Relaxed structures: P4/mbm Mo3B2(100) on Im-3m W(110)

3 cells of Mo3B2(100) on 8 of W(110), with [001] along [001]; the film is strained by +0.5% and −0.9% in the plane and +0.2% along its normal. The learned potential PET-MAD placed the film on the substrate, for up to three pairs of terminations. DFT then relaxed up to 6 Å on each side of the interface, with the rest of the substrate held and the rest of the film rigid, and the same atoms of each slab alone.

The interface (24 B, 36 Mo and 48 W atoms), relaxed in r2SCAN+rVV10:
108
Lattice="1.8238 2.5792 0 -14.5901 10.3168 0 0 0 38.4" pbc="T T F"
W -1.823 1.292 7.22
W 0.913 1.292 7.22
W -5.47 3.871 7.22
W -2.735 3.872 7.22
W -9.118 6.451 7.22
W -6.382 6.451 7.22
W -12.765 9.03 7.22
W -10.03 9.03 7.22
W 0.001 0.001 9.371
W -3.646 2.58 9.371
W -0.911 2.58 9.371
W -7.294 5.16 9.371
W -4.558 5.16 9.371
W -10.941 7.739 9.371
W -8.206 7.739 9.371
W -11.853 10.318 9.371
W -1.824 1.29 11.599
W 0.912 1.29 11.599
W -5.471 3.869 11.599
W -2.736 3.869 11.599
W -9.119 6.448 11.599
W -6.383 6.448 11.599
W -12.766 9.027 11.599
W -10.031 9.027 11.599
W -0.941 2.543 13.844
W 1.803 2.556 13.838
W -7.279 5.178 13.841
W -4.564 5.152 13.832
W -10.919 7.775 13.82
W -8.174 7.778 13.829
W -11.852 10.323 13.842
W -1.842 5.128 13.856
W -3.673 6.418 16.042
W -9.02 6.564 16.046
W -9.97 9.127 16.028
W -13.723 11.522 16.046
W -2.785 3.779 16.104
W -0.08 3.775 16.1
W -6.349 6.527 16.105
W -12.752 9.029 16.101
W -4.653 5.046 18.162
W -10.754 7.954 18.186
W -12.833 12.691 18.238
W -0.997 2.37 18.32
W -8.027 8.055 18.299
W -7.212 5.417 18.45
W -1.951 4.969 18.471
W -11.901 10.273 18.472
B -13.812 11.283 19.895
B -9.198 7.245 19.957
B -3.827 4.063 20.056
Mo -4.488 6.298 20.417
Mo -9.617 9.577 20.432
Mo 0.285 3.191 20.476
Mo -6.989 7.868 21.123
Mo -11.818 11.536 21.088
Mo -2 4.66 21.338
B -6.499 5.724 21.587
B -11.455 9.174 21.627
B -1.573 2.461 21.744
Mo 0.313 1.102 22.235
Mo -9.531 7.749 22.249
Mo -4.564 4.445 22.299
B -7.616 6.474 22.869
B -12.46 10.008 22.879
B -2.675 3.162 23.008
Mo -5.299 6.83 23.329
Mo -10.189 10.268 23.333
Mo -0.355 3.457 23.414
Mo -7.737 8.533 24.213
Mo -12.549 12.039 24.224
Mo -2.848 5.15 24.274
B -0.243 1.4 24.626
B -5.155 4.83 24.617
B -10.024 8.242 24.603
Mo -2.169 2.725 25.293
Mo -7.033 6.163 25.293
Mo -11.896 9.602 25.293
B -4.053 4.054 25.969
B -8.916 7.493 25.969
B -13.78 10.932 25.969
Mo 0.331 2.889 26.328
Mo -4.532 6.328 26.328
Mo -9.396 9.767 26.328
Mo -2.096 4.604 27.252
Mo -6.96 8.043 27.252
Mo -11.823 11.482 27.252
B -1.628 2.339 27.603
B -6.492 5.778 27.603
B -11.355 9.217 27.603
Mo 0.256 1.008 28.289
Mo -4.607 4.447 28.289
Mo -9.471 7.885 28.289
B -2.765 3.142 29.014
B -7.629 6.581 29.014
B -12.492 10.02 29.014
Mo -0.466 3.451 29.369
Mo -5.33 6.89 29.369
Mo -10.193 10.329 29.369
Mo -2.879 5.163 30.187
Mo -7.742 8.602 30.187
Mo -12.606 12.041 30.187
B -0.337 1.422 30.528
B -5.201 4.861 30.528
B -10.064 8.3 30.528
Mo -2.068 2.643 31.219
Mo -6.931 6.082 31.219
Mo -11.795 9.521 31.219

The strained slab of P4/mbm Mo3B2(100) alone (24 B and 36 Mo atoms), relaxed in r2SCAN+rVV10:
60
Lattice="1.8238 2.5792 0 -14.5901 10.3168 0 0 0 25.6" pbc="T T F"
B -4.095 4.094 7.24
B -8.958 7.533 7.24
B -13.822 10.972 7.24
Mo 0.4 2.85 7.593
Mo -4.463 6.289 7.593
Mo -9.327 9.727 7.593
Mo -2.089 4.61 8.286
Mo -6.952 8.049 8.286
Mo -11.816 11.488 8.286
B -1.632 2.352 8.653
B -6.495 5.791 8.653
B -11.358 9.23 8.653
Mo 0.252 1.02 9.418
Mo -4.612 4.459 9.418
Mo -9.475 7.898 9.418
B -2.71 3.114 9.991
B -7.573 6.553 9.991
B -12.437 9.992 9.991
Mo -0.433 3.439 10.465
Mo -5.296 6.878 10.465
Mo -10.159 10.316 10.465
Mo -2.83 5.133 11.364
Mo -7.693 8.572 11.364
Mo -12.556 12.011 11.364
B -0.283 1.399 11.721
B -5.147 4.837 11.721
B -10.01 8.276 11.721
Mo -2.168 2.732 12.4
Mo -7.031 6.171 12.4
Mo -11.894 9.61 12.4
B -4.051 4.061 13.076
B -8.915 7.5 13.076
B -13.778 10.939 13.076
Mo 0.333 2.897 13.435
Mo -4.53 6.336 13.435
Mo -9.394 9.775 13.435
Mo -2.094 4.612 14.359
Mo -6.958 8.051 14.359
Mo -11.821 11.489 14.359
B -1.627 2.346 14.71
B -6.49 5.785 14.71
B -11.353 9.224 14.71
Mo 0.258 1.015 15.396
Mo -4.605 4.454 15.396
Mo -9.469 7.893 15.396
B -2.764 3.15 16.121
B -7.627 6.588 16.121
B -12.49 10.027 16.121
Mo -0.464 3.458 16.476
Mo -5.328 6.897 16.476
Mo -10.191 10.336 16.476
Mo -2.877 5.171 17.294
Mo -7.74 8.61 17.294
Mo -12.604 12.049 17.294
B -0.336 1.429 17.635
B -5.199 4.868 17.635
B -10.062 8.307 17.635
Mo -2.066 2.651 18.326
Mo -6.929 6.09 18.326
Mo -11.793 9.528 18.326

The interface (24 B, 36 Mo and 48 W atoms), relaxed in r2SCAN+rVV10:
108
Lattice="1.8238 2.5792 0 -14.5901 10.3168 0 0 0 38.4" pbc="T T F"
W -1.823 1.292 7.342
W 0.913 1.292 7.342
W -5.47 3.871 7.342
W -2.735 3.872 7.342
W -9.118 6.451 7.342
W -6.382 6.451 7.342
W -12.765 9.03 7.342
W -10.03 9.03 7.342
W 0.001 0.001 9.493
W -3.646 2.58 9.493
W -0.911 2.58 9.493
W -7.294 5.16 9.493
W -4.558 5.16 9.493
W -10.941 7.739 9.493
W -8.206 7.739 9.493
W -11.853 10.318 9.493
W -1.824 1.29 11.721
W 0.912 1.29 11.721
W -5.471 3.869 11.721
W -2.736 3.869 11.721
W -9.119 6.448 11.721
W -6.383 6.448 11.721
W -12.766 9.027 11.721
W -10.031 9.027 11.721
W -5.49 7.705 13.937
W -9.136 10.292 13.946
W 0.024 0.038 13.962
W -3.631 2.604 13.974
W -0.89 2.624 13.962
W -4.551 5.151 13.96
W -8.231 7.708 13.954
W -11.852 10.327 13.966
W -6.463 6.357 16.138
W -1.758 1.415 16.194
W 0.972 1.38 16.195
W -3.633 6.437 16.194
W -10.078 8.94 16.161
W -7.36 8.912 16.192
W -12.75 9.057 16.211
W -2.683 3.939 16.256
W -5.67 7.521 18.275
W -9.196 10.059 18.289
W 0.134 0.212 18.421
W -0.742 2.803 18.379
W -4.527 5.183 18.394
W -11.803 10.517 18.524
W -8.352 7.496 18.635
W -3.523 2.758 18.663
Mo -6.245 5.326 20.43
Mo -1.444 1.597 20.495
B -1.864 3.839 20.461
B -6.68 7.574 20.535
Mo -11.057 8.709 20.469
B -11.49 10.865 20.779
Mo -13.359 11.999 20.821
Mo -3.618 5.279 21.007
Mo -8.478 8.841 21.118
B -0.766 3.13 22.014
B -5.528 6.715 22.001
B -10.419 10.146 22.05
Mo -3.076 2.925 22.3
Mo -7.894 6.438 22.325
Mo -12.786 9.808 22.423
Mo -0.564 1.114 23.172
Mo -5.402 4.638 23.187
Mo -10.26 8.101 23.226
B -3.149 4.948 23.534
B -7.995 8.42 23.566
B -12.904 11.814 23.578
Mo -1.278 3.593 24.225
Mo -6.113 7.083 24.242
Mo -10.988 10.498 24.294
B 0.597 2.27 24.893
B -4.233 5.726 24.895
B -9.084 9.18 24.924
Mo -3.753 3.442 25.301
Mo -8.602 6.898 25.323
Mo -13.498 10.324 25.331
Mo -1.331 1.737 26.212
Mo -6.194 5.176 26.212
Mo -11.057 8.614 26.212
B -1.808 4.008 26.596
B -6.671 7.447 26.596
B -11.534 10.886 26.596
Mo 1.17 1.902 27.225
Mo -3.693 5.341 27.225
Mo -8.556 8.78 27.225
B -0.722 3.241 27.931
B -5.585 6.68 27.931
B -10.448 10.119 27.931
Mo -2.993 2.913 28.344
Mo -7.856 6.351 28.344
Mo -12.72 9.79 28.344
Mo -0.607 1.227 29.158
Mo -5.471 4.666 29.158
Mo -10.334 8.105 29.158
B -3.131 4.943 29.524
B -7.994 8.382 29.524
B -12.857 11.821 29.524
Mo -1.256 3.617 30.346
Mo -6.119 7.056 30.346
Mo -10.983 10.495 30.346
B 0.668 2.258 30.749
B -4.195 5.697 30.749
B -9.058 9.136 30.749
Mo -3.859 3.524 31.099
Mo -8.722 6.963 31.099
Mo -13.585 10.402 31.099

The strained slab of P4/mbm Mo3B2(100) alone (24 B and 36 Mo atoms), relaxed in r2SCAN+rVV10:
60
Lattice="1.8238 2.5792 0 -14.5901 10.3168 0 0 0 24" pbc="T T F"
Mo -1.384 1.778 6.674
Mo -6.247 5.216 6.674
Mo -11.111 8.655 6.674
B -1.765 3.982 7.005
B -6.629 7.42 7.005
B -11.492 10.859 7.005
Mo 1.214 1.875 7.349
Mo -3.649 5.314 7.349
Mo -8.513 8.753 7.349
B -0.698 3.227 8.235
B -5.561 6.666 8.235
B -10.425 10.105 8.235
Mo -3.054 2.958 8.63
Mo -7.917 6.397 8.63
Mo -12.78 9.836 8.63
Mo -0.541 1.181 9.393
Mo -5.404 4.62 9.393
Mo -10.268 8.059 9.393
B -3.144 4.957 9.831
B -8.007 8.395 9.831
B -12.871 11.834 9.831
Mo -1.249 3.616 10.508
Mo -6.112 7.055 10.508
Mo -10.976 10.494 10.508
B 0.627 2.29 11.145
B -4.236 5.729 11.145
B -9.1 9.168 11.145
Mo -3.756 3.455 11.573
Mo -8.619 6.894 11.573
Mo -13.482 10.332 11.573
Mo -1.326 1.736 12.459
Mo -6.189 5.175 12.459
Mo -11.053 8.614 12.459
B -1.803 4.008 12.844
B -6.666 7.447 12.844
B -11.53 10.886 12.844
Mo 1.175 1.902 13.473
Mo -3.688 5.341 13.473
Mo -8.552 8.78 13.473
B -0.717 3.241 14.179
B -5.58 6.68 14.179
B -10.444 10.119 14.179
Mo -2.988 2.912 14.591
Mo -7.851 6.351 14.591
Mo -12.715 9.79 14.591
Mo -0.602 1.227 15.405
Mo -5.466 4.666 15.405
Mo -10.329 8.105 15.405
B -3.126 4.943 15.772
B -7.989 8.382 15.772
B -12.853 11.82 15.772
Mo -1.251 3.617 16.594
Mo -6.114 7.056 16.594
Mo -10.978 10.495 16.594
B 0.673 2.258 16.997
B -4.19 5.697 16.997
B -9.053 9.136 16.997
Mo -3.854 3.524 17.346
Mo -8.717 6.963 17.346
Mo -13.581 10.402 17.346

The interface (24 B, 36 Mo and 48 W atoms), relaxed in r2SCAN+rVV10:
108
Lattice="1.8238 2.5792 0 -14.5901 10.3168 0 0 0 38.4" pbc="T T F"
W -1.823 1.292 7.25
W 0.913 1.292 7.25
W -5.47 3.871 7.25
W -2.735 3.872 7.25
W -9.118 6.451 7.25
W -6.382 6.451 7.25
W -12.765 9.03 7.25
W -10.03 9.03 7.25
W 0.001 0.001 9.401
W -3.646 2.58 9.401
W -0.911 2.58 9.401
W -7.294 5.16 9.401
W -4.558 5.16 9.401
W -10.941 7.739 9.401
W -8.206 7.739 9.401
W -11.853 10.318 9.401
W -1.824 1.29 11.629
W 0.912 1.29 11.629
W -5.471 3.869 11.629
W -2.736 3.869 11.629
W -9.119 6.448 11.629
W -6.383 6.448 11.629
W -12.766 9.027 11.629
W -10.031 9.027 11.629
W -11.895 10.258 13.814
W -3.605 2.643 13.859
W -0.882 2.618 13.893
W 1.809 2.589 13.879
W -7.296 5.178 13.852
W -4.523 5.203 13.866
W -8.237 7.708 13.9
W -9.14 10.235 13.863
W -11.051 11.426 15.935
W -6.322 6.525 16.027
W -5.403 4.011 16.122
W -2.657 4.032 16.069
W -10.169 8.822 16.129
W -1.736 1.409 16.153
W 0.899 1.367 16.209
W -7.435 8.935 16.258
W -12.27 10.024 18.045
W -3.55 2.888 18.18
W -7.193 5.468 18.166
W -0.83 2.908 18.441
W -9.731 10.041 18.451
W -4.535 5.542 18.591
W -0.05 0.489 18.899
W -9.07 7.468 18.872
Mo -6.865 7.51 20.092
Mo -11.902 11.25 20.133
Mo -2.524 4.23 20.193
B -8.721 9.055 20.539
B 0.603 2.049 20.598
B -4.109 5.476 20.891
Mo -11.049 8.75 20.924
Mo -1.662 1.736 21.055
Mo -6.331 5.134 21.206
Mo -8.717 6.948 21.969
Mo -13.674 10.42 22.015
Mo -3.982 3.435 22.18
B -11.308 10.709 22.344
B -1.681 3.749 22.409
B -6.468 7.231 22.427
Mo -9.421 9.4 22.945
Mo 0.217 2.451 23.002
Mo -4.64 5.885 23.129
B -7.582 8.041 23.716
B -12.443 11.471 23.728
B -2.744 4.524 23.824
Mo -2.247 2.258 24.114
Mo -7.116 5.754 24.133
Mo -11.959 9.195 24.061
Mo 0.169 0.583 25.009
Mo -9.556 7.495 24.989
Mo -4.71 4.021 25.074
B -0.294 2.838 25.382
B -5.173 6.299 25.412
B -10.015 9.745 25.353
Mo -2.185 4.189 26.067
Mo -7.049 7.628 26.067
Mo -11.912 11.067 26.067
B 0.796 2.08 26.741
B -4.067 5.519 26.741
B -8.93 8.958 26.741
Mo -1.524 1.786 27.089
Mo -6.388 5.225 27.089
Mo -11.251 8.664 27.089
Mo -3.912 3.477 27.998
Mo -8.775 6.916 27.998
Mo -13.639 10.355 27.998
B -1.619 3.787 28.475
B -6.483 7.226 28.475
B -11.346 10.665 28.475
Mo 0.262 2.453 29.039
Mo -4.602 5.892 29.039
Mo -9.465 9.331 29.039
B -2.732 4.574 29.769
B -7.595 8.012 29.769
B -12.459 11.451 29.769
Mo -2.272 2.317 30.188
Mo -7.136 5.756 30.188
Mo -11.999 9.195 30.188
Mo 0.117 0.62 30.889
Mo -4.746 4.059 30.889
Mo -9.61 7.498 30.889
B -0.242 2.813 31.189
B -5.106 6.252 31.189
B -9.969 9.691 31.189

The strained slab of P4/mbm Mo3B2(100) alone (24 B and 36 Mo atoms), relaxed in r2SCAN+rVV10:
60
Lattice="1.8238 2.5792 0 -14.5901 10.3168 0 0 0 25.6" pbc="T T F"
Mo -2.24 4.231 7.253
Mo -7.104 7.67 7.253
Mo -11.967 11.108 7.253
B 0.865 2.033 7.97
B -3.998 5.472 7.97
B -8.862 8.911 7.97
Mo -1.501 1.773 8.296
Mo -6.365 5.212 8.296
Mo -11.228 8.651 8.296
Mo -3.898 3.467 9.135
Mo -8.761 6.906 9.135
Mo -13.624 10.345 9.135
B -1.597 3.775 9.488
B -6.46 7.213 9.488
B -11.323 10.652 9.488
Mo 0.276 2.45 10.192
Mo -4.587 5.889 10.192
Mo -9.45 9.328 10.192
B -2.707 4.56 10.89
B -7.571 7.999 10.89
B -12.434 11.438 10.89
Mo -2.239 2.295 11.236
Mo -7.102 5.733 11.236
Mo -11.966 9.172 11.236
Mo 0.185 0.58 12.163
Mo -4.678 4.019 12.163
Mo -9.542 7.458 12.163
B -0.285 2.846 12.528
B -5.148 6.285 12.528
B -10.011 9.724 12.528
Mo -2.167 4.178 13.203
Mo -7.03 7.617 13.203
Mo -11.893 11.056 13.203
B 0.815 2.069 13.877
B -4.049 5.508 13.877
B -8.912 8.947 13.877
Mo -1.506 1.775 14.225
Mo -6.369 5.214 14.225
Mo -11.233 8.653 14.225
Mo -3.894 3.466 15.133
Mo -8.757 6.905 15.133
Mo -13.62 10.344 15.133
B -1.601 3.776 15.611
B -6.464 7.215 15.611
B -11.327 10.654 15.611
Mo 0.28 2.442 16.174
Mo -4.583 5.88 16.174
Mo -9.447 9.319 16.174
B -2.713 4.562 16.905
B -7.577 8.001 16.905
B -12.44 11.44 16.905
Mo -2.254 2.306 17.323
Mo -7.117 5.745 17.323
Mo -11.981 9.184 17.323
Mo 0.135 0.609 18.024
Mo -4.728 4.047 18.024
Mo -9.591 7.486 18.024
B -0.224 2.802 18.325
B -5.087 6.241 18.325
B -9.95 9.68 18.325
